Relaxed structures from a DFT study of these cases:
- the reaction C4H4N* + H2 → pyrrole + H* at a full inhibitor layer of pyrrole (bound by pyrrole + OH* → C4H4N* + H2O; 2.7 per nm²) on amorphous Al2O3 with 7.2 OH per nm²
- H2 adsorbed on a full inhibitor layer of pyrrole (bound by pyrrole + OH* → C4H4N* + H2O; 2.7 per nm²) on amorphous Al2O3 with 7.2 OH per nm²

They can include metastable forms and reference structures, such as a clean host or a free molecule. Learned potentials proposed many of the starting structures, and made any amorphous part.

A slab (Al36C12H23N3O58), relaxed in r2SCAN+rVV10 with the first 52 atoms held:
132
Lattice="10.3634 0 0 -0.0736 10.699 0 0 0 30" pbc="T T F"
H 0.559 4.656 6
H 9.607 0.713 6.199
H 5.632 10.403 6.731
O 0.467 5.129 6.829
O 9.748 10.666 6.761
H 9.216 6.821 7.071
O 5.081 10.394 7.52
H 5.85 3.325 7.611
H 1.074 0.032 7.696
O 8.667 6.339 7.703
O 9.895 2.857 7.856
O 7.309 9.059 7.923
O 7.394 1.112 8.008
O 5.21 2.731 8.013
O 2.407 3.369 8.13
Al 9.449 4.684 8.081
Al 1.776 5.05 8.104
O 2.843 6.349 8.106
Al 8.641 10.293 8.097
O 1.708 0.529 8.281
Al 1.059 2.227 8.485
Al 5.694 1.061 8.626
O 7.882 4.029 8.639
O 9.609 8.793 8.656
Al 8.473 2.212 8.85
Al 5.698 9.097 8.78
Al 8.071 7.672 8.858
O 3.776 9.044 9.201
Al 3.864 3.176 9.336
O 0.419 4.942 9.326
O 9.387 0.712 9.424
Al 3.141 7.388 9.432
O 4.031 1.361 9.509
O 6.329 7.542 9.528
Al 2.936 10.63 9.5
O 5.972 10.427 9.972
Al 6.879 4.149 10.114
O 0.801 2.328 10.245
O 5.134 4.168 10.174
Al 10.305 8.272 10.16
O 1.593 7.613 10.329
O 9.011 7.104 10.36
O 7.605 2.534 10.503
O 2.728 4.054 10.619
Al 0.226 0.58 10.739
O 4.096 6.629 10.674
Al 0.954 4.024 10.781
O 1.936 10.629 10.955
O 7.274 5.504 11.122
Al 5.875 6.843 11.183
O 9.971 9.604 11.252
Al 4.009 4.947 11.604
Al 5.882 10.111 11.639
Al 8.884 5.937 11.696
O 10.079 4.599 11.937
Al 8 1.814 12.093
Al 2.01 7.285 12.098
O 9.709 1.275 12.199
O 6.384 8.459 12.213
O 4.388 10.557 12.497
O 6.873 0.535 12.598
O 2.492 5.645 12.59
O 5.244 5.968 12.615
O 0.32 7.48 12.711
Al 2.558 10.411 12.683
O 4.469 3.594 12.803
Al 10.111 9.171 12.905
O 2.773 8.549 13.08
O 7.558 3.108 13.157
O 2.313 1.465 13.315
O 8.655 5.982 13.498
O 0.914 10.26 13.521
Al 0.403 1.254 13.696
Al 3.511 2.561 13.838
Al 5.992 3.367 13.8
Al 9.762 4.424 13.808
Al 7.108 8.55 13.897
Al 5.399 0.257 14.013
O 8.855 8.66 13.995
O 0.139 2.909 14.212
Al 2.29 5.406 14.334
Al 5.16 6.178 14.316
O 5.072 1.917 14.51
Al 10.003 7.103 14.487
O 0.599 5.566 14.562
O 6.518 7.175 14.794
O 6.648 10.033 14.835
O 2.864 3.825 14.942
O 6.048 4.749 14.924
O 3.525 6.602 14.856
O 3.93 9.99 14.925
O 9.513 0.834 15.011
Al 2.894 8.354 14.955
Al 7.668 5.653 15.066
O 8.662 4.199 15.306
O 1.05 8.092 15.256
Al 9.295 2.58 15.641
Al 8.112 0.063 15.713
H 2.534 3.523 15.829
O 8.902 6.718 15.918
H 4.033 10.139 15.882
H 0.879 8.24 16.201
O 7.688 1.742 16.255
H 1.307 1.02 16.634
H 8.644 7.329 16.628
H 7.016 2.089 16.842
N 3.212 8.413 16.867
N 0.188 2.786 17.025
C 1.316 2.009 17.068
N 8.421 9.637 17.116
H 3.928 6.442 17.262
H 2.617 10.433 17.319
H 0.124 10.119 17.402
H 6.528 8.683 17.478
C 0.508 3.984 17.614
C 2.348 2.696 17.688
H 10.149 4.786 17.651
C 3.719 7.419 17.667
C 7.572 8.749 17.748
C 3.06 9.519 17.686
C 9.665 9.487 17.694
H 3.331 2.308 17.914
C 1.819 3.97 18.043
H 2.327 4.767 18.564
C 8.277 8.041 18.701
C 9.616 8.512 18.666
C 3.885 7.877 18.96
C 3.462 9.223 18.974
H 0.08 8.192 19.281
H 7.87 7.285 19.354
H 4.269 7.307 19.792
H 3.435 9.894 19.818

A slab (Al36C12H25N3O58), relaxed in r2SCAN+rVV10 with the first 52 atoms held:
134
Lattice="10.3634 0 0 -0.0736 10.699 0 0 0 30" pbc="T T F"
H 0.559 4.656 6
H 9.607 0.713 6.199
H 5.632 10.403 6.731
O 0.467 5.129 6.829
O 9.748 10.666 6.761
H 9.216 6.821 7.071
O 5.081 10.394 7.52
H 5.85 3.325 7.611
H 1.074 0.032 7.696
O 8.667 6.339 7.703
O 9.895 2.857 7.856
O 7.309 9.059 7.923
O 7.394 1.112 8.008
O 5.21 2.731 8.013
O 2.407 3.369 8.13
Al 9.449 4.684 8.081
Al 1.776 5.05 8.104
O 2.843 6.349 8.106
Al 8.641 10.293 8.097
O 1.708 0.529 8.281
Al 1.059 2.227 8.485
Al 5.694 1.061 8.626
O 7.882 4.029 8.639
O 9.609 8.793 8.656
Al 8.473 2.212 8.85
Al 5.698 9.097 8.78
Al 8.071 7.672 8.858
O 3.776 9.044 9.201
Al 3.864 3.176 9.336
O 0.419 4.942 9.326
O 9.387 0.712 9.424
Al 3.141 7.388 9.432
O 4.031 1.361 9.509
O 6.329 7.542 9.528
Al 2.936 10.63 9.5
O 5.972 10.427 9.972
Al 6.879 4.149 10.114
O 0.801 2.328 10.245
O 5.134 4.168 10.174
Al 10.305 8.272 10.16
O 1.593 7.613 10.329
O 9.011 7.104 10.36
O 7.605 2.534 10.503
O 2.728 4.054 10.619
Al 0.226 0.58 10.739
O 4.096 6.629 10.674
Al 0.954 4.024 10.781
O 1.936 10.629 10.955
O 7.274 5.504 11.122
Al 5.875 6.843 11.183
O 9.971 9.604 11.252
Al 4.009 4.947 11.604
Al 5.882 10.109 11.639
Al 8.883 5.938 11.701
O 10.078 4.599 11.937
Al 8.002 1.813 12.092
Al 2.012 7.284 12.096
O 9.71 1.274 12.2
O 6.385 8.458 12.216
O 4.389 10.558 12.498
O 6.873 0.535 12.599
O 2.493 5.645 12.59
O 5.244 5.969 12.614
O 0.32 7.477 12.707
Al 2.559 10.41 12.681
O 4.472 3.591 12.798
Al 10.113 9.169 12.905
O 2.774 8.549 13.078
O 7.565 3.107 13.158
O 2.316 1.464 13.317
O 8.652 5.979 13.505
O 0.916 10.259 13.519
Al 0.405 1.254 13.697
Al 3.515 2.559 13.836
Al 5.995 3.367 13.793
Al 9.755 4.421 13.809
Al 7.11 8.546 13.901
Al 5.407 0.256 14.011
O 8.857 8.658 13.993
O 0.14 2.909 14.212
Al 2.292 5.404 14.334
Al 5.164 6.178 14.315
O 5.077 1.916 14.507
Al 10.005 7.098 14.481
O 0.6 5.561 14.561
O 6.52 7.175 14.805
O 6.656 10.033 14.839
O 2.867 3.823 14.942
O 6.047 4.745 14.915
O 3.527 6.602 14.858
O 3.947 9.979 14.926
O 9.521 0.833 15.015
Al 2.897 8.354 14.953
Al 7.667 5.652 15.096
O 1.053 8.089 15.247
O 8.664 4.198 15.313
Al 9.302 2.58 15.646
Al 8.121 0.06 15.716
H 2.528 3.513 15.823
O 8.915 6.727 15.922
H 4.065 10.115 15.882
H 0.875 8.247 16.189
O 7.696 1.738 16.263
H 1.348 1.052 16.619
H 8.656 7.361 16.61
H 7.017 2.088 16.838
N 3.201 8.419 16.869
N 0.195 2.793 17.028
C 1.336 2.034 17.068
N 8.455 9.638 17.117
H 3.828 6.422 17.278
H 0.161 10.142 17.327
H 2.672 10.461 17.308
H 6.569 5.273 17.394
C 0.49 3.986 17.64
H 6.581 8.681 17.557
C 2.351 2.729 17.707
H 10.119 4.776 17.681
H 7.159 5.643 17.67
C 3.643 7.404 17.681
C 3.065 9.528 17.686
C 9.717 9.512 17.663
C 7.632 8.762 17.796
H 3.339 2.355 17.934
C 1.798 3.987 18.079
H 2.287 4.785 18.616
C 8.371 8.084 18.746
C 9.704 8.564 18.661
C 3.788 7.854 18.979
C 3.415 9.215 18.984
H 0.189 8.266 19.258
H 7.99 7.348 19.437
H 4.123 7.268 19.822
H 3.389 9.886 19.829

A slab (Al36C12H25N3O58), relaxed in r2SCAN+rVV10 with the first 52 atoms held:
134
Lattice="10.3634 0 0 -0.0736 10.699 0 0 0 30" pbc="T T F"
H 0.559 4.656 6
H 9.607 0.713 6.199
H 5.632 10.403 6.731
O 0.467 5.129 6.829
O 9.748 10.666 6.761
H 9.216 6.821 7.071
O 5.081 10.394 7.52
H 5.85 3.325 7.611
H 1.074 0.032 7.696
O 8.667 6.339 7.703
O 9.895 2.857 7.856
O 7.309 9.059 7.923
O 7.394 1.112 8.008
O 5.21 2.731 8.013
O 2.407 3.369 8.13
Al 9.449 4.684 8.081
Al 1.776 5.05 8.104
O 2.843 6.349 8.106
Al 8.641 10.293 8.097
O 1.708 0.529 8.281
Al 1.059 2.227 8.485
Al 5.694 1.061 8.626
O 7.882 4.029 8.639
O 9.609 8.793 8.656
Al 8.473 2.212 8.85
Al 5.698 9.097 8.78
Al 8.071 7.672 8.858
O 3.776 9.044 9.201
Al 3.864 3.176 9.336
O 0.419 4.942 9.326
O 9.387 0.712 9.424
Al 3.141 7.388 9.432
O 4.031 1.361 9.509
O 6.329 7.542 9.528
Al 2.936 10.63 9.5
O 5.972 10.427 9.972
Al 6.879 4.149 10.114
O 0.801 2.328 10.245
O 5.134 4.168 10.174
Al 10.305 8.272 10.16
O 1.593 7.613 10.329
O 9.011 7.104 10.36
O 7.605 2.534 10.503
O 2.728 4.054 10.619
Al 0.226 0.58 10.739
O 4.096 6.629 10.674
Al 0.954 4.024 10.781
O 1.936 10.629 10.955
O 7.274 5.504 11.122
Al 5.875 6.843 11.183
O 9.971 9.604 11.252
Al 4.009 4.947 11.604
Al 5.884 10.11 11.639
Al 8.882 5.938 11.701
O 10.078 4.6 11.937
Al 8.004 1.814 12.092
Al 2.012 7.284 12.097
O 9.711 1.273 12.201
O 6.385 8.458 12.215
O 4.39 10.557 12.497
O 6.875 0.536 12.599
O 2.492 5.645 12.59
O 5.244 5.969 12.614
O 0.321 7.48 12.709
Al 2.56 10.41 12.683
O 4.475 3.59 12.795
Al 10.113 9.172 12.905
O 2.775 8.548 13.079
O 7.569 3.107 13.159
O 2.316 1.465 13.316
O 8.651 5.981 13.505
O 0.916 10.26 13.521
Al 0.406 1.255 13.697
Al 3.517 2.56 13.833
Al 5.997 3.367 13.791
Al 9.754 4.422 13.809
Al 7.109 8.546 13.9
Al 5.403 0.256 14.012
O 8.856 8.661 13.995
O 0.138 2.91 14.213
Al 2.29 5.405 14.333
Al 5.164 6.177 14.314
O 5.078 1.918 14.507
Al 10.006 7.1 14.48
O 0.599 5.563 14.561
O 6.52 7.175 14.805
O 6.653 10.032 14.836
O 2.868 3.823 14.937
O 6.048 4.745 14.913
O 3.527 6.6 14.855
O 3.932 9.989 14.924
O 9.524 0.832 15.018
Al 2.898 8.352 14.953
Al 7.667 5.654 15.098
O 8.665 4.201 15.317
O 1.056 8.089 15.252
Al 9.302 2.58 15.647
Al 8.121 0.059 15.71
H 2.538 3.519 15.823
O 8.916 6.732 15.924
H 4.03 10.142 15.881
H 0.887 8.228 16.199
O 7.697 1.736 16.259
H 1.333 1.039 16.64
H 8.643 7.388 16.585
H 7.012 2.085 16.83
N 3.218 8.41 16.868
N 0.198 2.796 17.028
C 1.333 2.029 17.072
N 8.439 9.631 17.111
H 3.969 6.45 17.247
H 2.609 10.423 17.331
H 6.565 5.265 17.363
H 0.146 10.113 17.358
H 6.543 8.704 17.528
C 0.509 3.998 17.614
H 10.144 4.794 17.648
C 2.36 2.727 17.688
H 7.062 5.744 17.653
C 3.759 7.425 17.656
C 3.073 9.516 17.689
C 9.687 9.498 17.686
C 7.59 8.775 17.786
H 3.348 2.349 17.912
C 1.821 3.997 18.041
H 2.324 4.801 18.556
C 9.641 8.566 18.698
C 8.3 8.106 18.765
C 3.952 7.887 18.944
C 3.512 9.228 18.966
H 0.107 8.267 19.32
H 7.894 7.387 19.46
H 4.363 7.323 19.767
H 3.497 9.9 19.81

A slab (Al36C12H23N3O58), relaxed in r2SCAN+rVV10 with the first 52 atoms held:
132
Lattice="10.3634 0 0 -0.0736 10.699 0 0 0 30" pbc="T T F"
H 0.559 4.656 6
H 9.607 0.713 6.199
H 5.632 10.403 6.731
O 0.467 5.129 6.829
O 9.748 10.666 6.761
H 9.216 6.821 7.071
O 5.081 10.394 7.52
H 5.85 3.325 7.611
H 1.074 0.032 7.696
O 8.667 6.339 7.703
O 9.895 2.857 7.856
O 7.309 9.059 7.923
O 7.394 1.112 8.008
O 5.21 2.731 8.013
O 2.407 3.369 8.13
Al 9.449 4.684 8.081
Al 1.776 5.05 8.104
O 2.843 6.349 8.106
Al 8.641 10.293 8.097
O 1.708 0.529 8.281
Al 1.059 2.227 8.485
Al 5.694 1.061 8.626
O 7.882 4.029 8.639
O 9.609 8.793 8.656
Al 8.473 2.212 8.85
Al 5.698 9.097 8.78
Al 8.071 7.672 8.858
O 3.776 9.044 9.201
Al 3.864 3.176 9.336
O 0.419 4.942 9.326
O 9.387 0.712 9.424
Al 3.141 7.388 9.432
O 4.031 1.361 9.509
O 6.329 7.542 9.528
Al 2.936 10.63 9.5
O 5.972 10.427 9.972
Al 6.879 4.149 10.114
O 0.801 2.328 10.245
O 5.134 4.168 10.174
Al 10.305 8.272 10.16
O 1.593 7.613 10.329
O 9.011 7.104 10.36
O 7.605 2.534 10.503
O 2.728 4.054 10.619
Al 0.226 0.58 10.739
O 4.096 6.629 10.674
Al 0.954 4.024 10.781
O 1.936 10.629 10.955
O 7.274 5.504 11.122
Al 5.875 6.843 11.183
O 9.971 9.604 11.252
Al 4.009 4.947 11.604
Al 5.879 10.109 11.638
Al 8.885 5.937 11.697
O 10.079 4.598 11.936
Al 7.999 1.814 12.092
Al 2.011 7.284 12.097
O 9.708 1.275 12.2
O 6.384 8.459 12.214
O 4.387 10.559 12.496
O 6.871 0.535 12.599
O 2.494 5.646 12.592
O 5.244 5.968 12.616
O 0.319 7.476 12.706
Al 2.558 10.412 12.681
O 4.467 3.595 12.805
Al 10.113 9.168 12.905
O 2.772 8.55 13.079
O 7.556 3.107 13.156
O 2.315 1.463 13.32
O 8.655 5.98 13.498
O 0.914 10.259 13.519
Al 0.402 1.252 13.698
Al 3.511 2.56 13.841
Al 5.991 3.368 13.8
Al 9.762 4.421 13.808
Al 7.11 8.551 13.899
Al 5.407 0.258 14.009
O 8.856 8.656 13.992
O 0.141 2.908 14.212
Al 2.292 5.407 14.336
Al 5.16 6.18 14.317
O 5.074 1.917 14.51
Al 10.002 7.099 14.485
O 0.6 5.563 14.561
O 6.518 7.176 14.796
O 6.656 10.036 14.837
O 2.864 3.825 14.947
O 6.048 4.75 14.923
O 3.525 6.605 14.861
O 3.952 9.975 14.925
O 9.515 0.833 15.014
Al 2.893 8.358 14.953
Al 7.668 5.652 15.066
O 1.046 8.091 15.247
O 8.661 4.197 15.305
Al 9.296 2.58 15.643
Al 8.115 0.064 15.721
H 2.529 3.521 15.831
O 8.902 6.715 15.915
H 4.076 10.107 15.881
H 0.87 8.256 16.188
O 7.69 1.742 16.26
H 1.305 1.019 16.635
H 8.658 7.314 16.641
H 7.019 2.091 16.846
N 3.181 8.431 16.868
N 0.187 2.785 17.028
C 1.313 2.006 17.072
N 8.427 9.637 17.123
H 3.719 6.414 17.305
H 2.701 10.49 17.28
H 0.133 10.121 17.396
H 6.54 8.675 17.487
C 0.504 3.978 17.628
C 2.341 2.687 17.705
H 10.146 4.78 17.665
C 3.544 7.401 17.7
C 3.038 9.544 17.679
C 9.677 9.484 17.69
C 7.586 8.743 17.754
H 3.323 2.297 17.936
C 1.812 3.958 18.066
H 2.315 4.75 18.599
C 8.3 8.027 18.695
C 9.638 8.501 18.652
C 3.632 7.845 19.006
C 3.308 9.219 18.993
H 7.9 7.264 19.344
H 0.108 8.177 19.256
H 3.26 9.89 19.836
H 3.904 7.25 19.863

A slab (Al36C12H23N3O58), relaxed in r2SCAN+rVV10 with the first 52 atoms held:
132
Lattice="10.3634 0 0 -0.0736 10.699 0 0 0 30" pbc="T T F"
H 0.559 4.656 6
H 9.607 0.713 6.199
H 5.632 10.403 6.731
O 0.467 5.129 6.829
O 9.748 10.666 6.761
H 9.216 6.821 7.071
O 5.081 10.394 7.52
H 5.85 3.325 7.611
H 1.074 0.032 7.696
O 8.667 6.339 7.703
O 9.895 2.857 7.856
O 7.309 9.059 7.923
O 7.394 1.112 8.008
O 5.21 2.731 8.013
O 2.407 3.369 8.13
Al 9.449 4.684 8.081
Al 1.776 5.05 8.104
O 2.843 6.349 8.106
Al 8.641 10.293 8.097
O 1.708 0.529 8.281
Al 1.059 2.227 8.485
Al 5.694 1.061 8.626
O 7.882 4.029 8.639
O 9.609 8.793 8.656
Al 8.473 2.212 8.85
Al 5.698 9.097 8.78
Al 8.071 7.672 8.858
O 3.776 9.044 9.201
Al 3.864 3.176 9.336
O 0.419 4.942 9.326
O 9.387 0.712 9.424
Al 3.141 7.388 9.432
O 4.031 1.361 9.509
O 6.329 7.542 9.528
Al 2.936 10.63 9.5
O 5.972 10.427 9.972
Al 6.879 4.149 10.114
O 0.801 2.328 10.245
O 5.134 4.168 10.174
Al 10.305 8.272 10.16
O 1.593 7.613 10.329
O 9.011 7.104 10.36
O 7.605 2.534 10.503
O 2.728 4.054 10.619
Al 0.226 0.58 10.739
O 4.096 6.629 10.674
Al 0.954 4.024 10.781
O 1.936 10.629 10.955
O 7.274 5.504 11.122
Al 5.875 6.843 11.183
O 9.971 9.604 11.252
Al 4.009 4.947 11.604
Al 5.881 10.111 11.638
Al 8.884 5.936 11.696
O 10.079 4.599 11.936
Al 7.999 1.815 12.093
Al 2.011 7.285 12.098
O 9.708 1.275 12.2
O 6.384 8.459 12.214
O 4.388 10.558 12.498
O 6.872 0.535 12.599
O 2.491 5.645 12.59
O 5.244 5.968 12.615
O 0.32 7.479 12.71
Al 2.558 10.411 12.683
O 4.469 3.594 12.803
Al 10.112 9.171 12.905
O 2.773 8.549 13.08
O 7.557 3.108 13.157
O 2.314 1.465 13.316
O 8.654 5.981 13.498
O 0.914 10.26 13.521
Al 0.402 1.254 13.696
Al 3.511 2.561 13.838
Al 5.991 3.368 13.801
Al 9.761 4.423 13.808
Al 7.108 8.551 13.898
Al 5.401 0.258 14.012
O 8.855 8.66 13.994
O 0.139 2.91 14.212
Al 2.291 5.405 14.333
Al 5.161 6.179 14.316
O 5.073 1.918 14.511
Al 10.004 7.103 14.487
O 0.6 5.566 14.561
O 6.519 7.176 14.795
O 6.65 10.034 14.837
O 2.864 3.825 14.943
O 6.048 4.75 14.924
O 3.524 6.602 14.855
O 3.93 9.99 14.926
O 9.513 0.834 15.012
Al 2.895 8.354 14.955
Al 7.668 5.654 15.066
O 8.661 4.199 15.306
O 1.05 8.093 15.255
Al 9.296 2.581 15.642
Al 8.112 0.064 15.715
H 2.533 3.521 15.83
O 8.902 6.718 15.917
H 4.033 10.139 15.882
H 0.876 8.248 16.198
O 7.689 1.743 16.257
H 1.321 1.032 16.626
H 8.649 7.327 16.631
H 7.016 2.091 16.842
N 3.216 8.409 16.867
N 0.191 2.789 17.024
C 1.323 2.018 17.064
N 8.43 9.64 17.116
H 3.95 6.442 17.254
H 2.605 10.422 17.326
H 0.134 10.133 17.373
H 6.547 8.675 17.503
C 0.504 3.987 17.617
C 2.351 2.709 17.686
H 10.141 4.785 17.656
C 3.73 7.415 17.663
C 3.051 9.509 17.691
C 9.683 9.496 17.678
C 7.595 8.748 17.759
H 3.337 2.327 17.91
C 1.816 3.978 18.046
H 2.32 4.777 18.568
C 8.317 8.044 18.703
C 9.653 8.521 18.65
C 3.89 7.869 18.958
C 3.453 9.211 18.978
H 0.127 8.206 19.254
H 7.922 7.286 19.362
H 4.278 7.299 19.788
H 3.419 9.878 19.825

A slab (Al36C8H20N2O58), relaxed in r2SCAN+rVV10 with the first 52 atoms held:
124
Lattice="10.3634 0 0 -0.0736 10.699 0 0 0 30" pbc="T T F"
H 0.559 4.656 6
H 9.607 0.713 6.199
H 5.632 10.403 6.731
O 0.467 5.129 6.829
O 9.748 10.666 6.761
H 9.216 6.821 7.071
O 5.081 10.394 7.52
H 5.85 3.325 7.611
H 1.074 0.032 7.696
O 8.667 6.339 7.703
O 9.895 2.857 7.856
O 7.309 9.059 7.923
O 7.394 1.112 8.008
O 5.21 2.731 8.013
O 2.407 3.369 8.13
Al 9.449 4.684 8.081
Al 1.776 5.05 8.104
O 2.843 6.349 8.106
Al 8.641 10.293 8.097
O 1.708 0.529 8.281
Al 1.059 2.227 8.485
Al 5.694 1.061 8.626
O 7.882 4.029 8.639
O 9.609 8.793 8.656
Al 8.473 2.212 8.85
Al 5.698 9.097 8.78
Al 8.071 7.672 8.858
O 3.776 9.044 9.201
Al 3.864 3.176 9.336
O 0.419 4.942 9.326
O 9.387 0.712 9.424
Al 3.141 7.388 9.432
O 4.031 1.361 9.509
O 6.329 7.542 9.528
Al 2.936 10.63 9.5
O 5.972 10.427 9.972
Al 6.879 4.149 10.114
O 0.801 2.328 10.245
O 5.134 4.168 10.174
Al 10.305 8.272 10.16
O 1.593 7.613 10.329
O 9.011 7.104 10.36
O 7.605 2.534 10.503
O 2.728 4.054 10.619
Al 0.226 0.58 10.739
O 4.096 6.629 10.674
Al 0.954 4.024 10.781
O 1.936 10.629 10.955
O 7.274 5.504 11.122
Al 5.875 6.843 11.183
O 9.971 9.604 11.252
Al 4.009 4.947 11.604
Al 5.911 10.1 11.649
Al 8.88 5.937 11.709
O 10.096 4.606 11.937
Al 1.977 7.232 12.05
Al 8 1.835 12.104
O 9.708 1.277 12.199
O 6.477 8.46 12.188
O 6.881 0.549 12.615
O 2.516 5.646 12.625
O 5.251 5.998 12.643
O 4.419 10.546 12.555
O 0.322 7.478 12.724
Al 2.566 10.424 12.659
O 4.478 3.596 12.786
O 2.764 8.558 12.859
Al 10.111 9.177 12.907
O 7.559 3.127 13.172
O 2.328 1.468 13.299
O 8.698 5.965 13.513
O 0.93 10.258 13.507
Al 0.415 1.247 13.685
Al 3.533 2.558 13.82
Al 5.992 3.455 13.803
Al 9.788 4.427 13.815
Al 7.107 8.543 13.924
Al 5.452 0.301 14.022
O 8.884 8.684 14.04
O 0.148 2.899 14.204
H 4.841 8.203 14.163
Al 5.211 6.379 14.348
Al 2.33 5.38 14.377
O 5.089 1.944 14.522
Al 10.097 7.11 14.502
O 0.637 5.55 14.575
Al 3.183 8.302 14.573
O 2.87 3.778 14.946
O 6.07 4.823 14.918
O 6.716 7.154 14.9
O 6.641 10.043 14.862
O 9.542 0.811 15.012
O 3.515 6.531 15.012
O 3.67 10.031 15.038
Al 7.736 5.65 15.098
O 1.322 8.088 15.208
O 8.713 4.189 15.35
Al 9.334 2.558 15.642
H 3.116 10.591 15.594
Al 8.14 0.045 15.711
H 2.585 3.508 15.849
O 9.062 6.711 15.963
H 1.174 8.225 16.153
O 7.741 1.724 16.278
H 8.714 7.412 16.53
H 1.237 0.779 16.664
H 7.005 2.114 16.749
N 0.287 2.658 16.996
C 1.341 1.779 17.06
N 8.393 9.607 17.131
H 6.472 8.685 17.324
C 0.717 3.835 17.548
H 0.067 4.698 17.565
H 0.064 10.072 17.592
C 2.433 2.384 17.658
C 7.477 8.752 17.713
C 9.575 9.457 17.826
H 3.384 1.923 17.88
C 2.029 3.712 17.97
H 2.617 4.47 18.466
C 8.075 8.066 18.748
C 9.416 8.516 18.82
H 7.603 7.327 19.377
H 10.171 8.197 19.522
